Relaxed crystal structures

LaCo2F7 (Cm), relaxed in r2SCAN+U:
{"group": "Cm", "cell": {"a": 5.387, "b": 9.418, "c": 4.836, "beta": 90.25}, "sites": [["La", "2a", 0, 0, 0], ["Co", "4b", 0.0072, 0.3343, 0.4998], ["F", "2a", 0.4004, 0, 0.7469], ["F", "2a", 0.575, 0, 0.2351], ["F", "2a", 0.9749, 0, 0.5], ["F", "4b", 0.2027, 0.2023, 0.2487], ["F", "4b", 0.2963, 0.2903, 0.7589]]}

LaCo2F7 (Pnma), relaxed in r2SCAN+U:
{"group": "Pnma", "cell": {"a": 6.248, "b": 17.832, "c": 4.692}, "sites": [["La", "4c", 0.5573, 0.25, 0.0283], ["Co", "8d", 0.3447, 0.0697, 0.5242], ["F", "4c", 0.6916, 0.25, 0.565], ["F", "8d", 0.5549, 0.1151, 0.8219], ["F", "8d", 0.3577, 0.1725, 0.3548], ["F", "8d", 0.1397, 0.033, 0.1883]]}

LaCo2F7 (P21), relaxed in r2SCAN+U:
{"group": "P2_1", "cell": {"a": 6.61, "b": 4.649, "c": 33.397, "beta": 89.5}, "sites": [["La", "2a", 0.1174, 0.07, 0.3359], ["La", "2a", 0.6194, 0.4703, 0.3323], ["La", "2a", 0.3877, 0.9637, 0.4443], ["La", "2a", 0.8854, 0.5684, 0.4446], ["Co", "2a", 0.1235, 0.4569, 0.0345], ["Co", "2a", 0.6235, 0.4568, 0.0345], ["Co", "2a", 0.3705, 0.9571, 0.1034], ["Co", "2a", 0.8704, 0.9568, 0.1034], ["Co", "2a", 0.1167, 0.4558, 0.1722], ["Co", "2a", 0.6184, 0.4574, 0.1725], ["Co", "2a", 0.3676, 0.9489, 0.2408], ["Co", "2a", 0.8629, 0.9649, 0.2418], ["F", "2a", 0.3747, 0.2642, 0.0076], ["F", "2a", 0.8747, 0.2643, 0.0076], ["F", "2a", 0.3724, 0.6494, 0.0614], ["F", "2a", 0.8722, 0.6493, 0.0614], ["F", "2a", 0.1215, 0.1495, 0.0765], ["F", "2a", 0.6219, 0.1488, 0.0764], ["F", "2a", 0.1191, 0.7647, 0.1303], ["F", "2a", 0.6193, 0.7652, 0.1305], ["F", "2a", 0.3698, 0.2654, 0.1452], ["F", "2a", 0.8681, 0.2655, 0.1454], ["F", "2a", 0.3647, 0.6425, 0.1995], ["F", "2a", 0.8668, 0.6508, 0.1997], ["F", "2a", 0.1193, 0.1457, 0.2136], ["F", "2a", 0.6161, 0.1453, 0.2141], ["F", "2a", 0.1067, 0.8065, 0.2719], ["F", "2a", 0.6141, 0.7487, 0.2685], ["F", "2a", 0.8786, 0.2798, 0.2856], ["F", "2a", 0.3896, 0.1979, 0.2894], ["F", "2a", 0.2713, 0.6004, 0.3391], ["F", "2a", 0.7674, 0.9329, 0.3403], ["F", "2a", 0.9213, 0.421, 0.3723], ["F", "2a", 0.4236, 0.1258, 0.3735], ["F", "2a", 0.584, 0.6188, 0.4044], ["F", "2a", 0.0823, 0.9178, 0.4053], ["F", "2a", 0.2369, 0.4438, 0.4439], ["F", "2a", 0.7388, 0.0882, 0.4445], ["F", "2a", 0.5828, 0.6307, 0.4859], ["F", "2a", 0.0844, 0.8996, 0.4859]]}

LaCo2F7 (P21/c), relaxed in r2SCAN+U:
{"group": "P2_1/n", "cell": {"a": 10.493, "b": 9.074, "c": 5.549, "beta": 113.5}, "sites": [["La", "4e", -0.0001, 0.1827, 0.7663], ["Co", "4e", 0.1736, 0.4013, 0.367], ["Co", "4e", 0.8109, 0.391, 0.1144], ["F", "4e", 0.9947, 0.2717, 0.2133], ["F", "4e", 0.1069, 0.4328, 0.9766], ["F", "4e", 0.8921, 0.4158, 0.5119], ["F", "4e", 0.2739, 0.2273, 0.2781], ["F", "4e", 0.7021, 0.2216, 0.1894], ["F", "4e", 0.1287, 0.0063, 0.5496], ["F", "4e", 0.8673, 0.0113, 0.9456]]}

LaCo2F7 (P212121), relaxed in r2SCAN+U:
{"group": "P2_12_12_1", "cell": {"a": 6.467, "b": 4.998, "c": 16.63}, "sites": [["La", "4a", 0.8882, 0.0293, 0.5129], ["Co", "4a", 0.1281, 0.955, 0.3155], ["Co", "4a", 0.6247, 0.9766, 0.3158], ["F", "4a", 0.8857, 0.1619, 0.265], ["F", "4a", 0.3729, 0.1731, 0.269], ["F", "4a", 0.8648, 0.816, 0.3745], ["F", "4a", 0.3789, 0.7448, 0.3625], ["F", "4a", 0.6539, 0.2624, 0.4075], ["F", "4a", 0.1598, 0.1593, 0.4203], ["F", "4a", 0.0485, 0.6177, 0.4966]]}

LaCo2F7 (P21), relaxed in r2SCAN+U:
{"group": "P2_1", "cell": {"a": 6.594, "b": 4.672, "c": 16.751, "beta": 91.01}, "sites": [["La", "2a", 0.117, 0, 0.1057], ["La", "2a", 0.3838, 0.0977, 0.8869], ["Co", "2a", 0.1212, 0.6125, 0.4318], ["Co", "2a", 0.1355, 0.6036, 0.7068], ["Co", "2a", 0.3692, 0.1192, 0.2956], ["Co", "2a", 0.3771, 0.1107, 0.5688], ["F", "2a", 0.0811, 0.144, 0.9644], ["F", "2a", 0.1075, 0.2611, 0.2332], ["F", "2a", 0.1224, 0.2909, 0.7942], ["F", "2a", 0.1219, 0.9239, 0.3498], ["F", "2a", 0.126, 0.3015, 0.5144], ["F", "2a", 0.1298, 0.9185, 0.6233], ["F", "2a", 0.2315, 0.6395, 0.9037], ["F", "2a", 0.2685, 0.4685, 0.0995], ["F", "2a", 0.3678, 0.4277, 0.3769], ["F", "2a", 0.3756, 0.8011, 0.4862], ["F", "2a", 0.381, 0.4241, 0.6512], ["F", "2a", 0.3858, 0.8182, 0.7604], ["F", "2a", 0.3885, 0.8682, 0.1991], ["F", "2a", 0.4226, 0.9475, 0.0323]]}
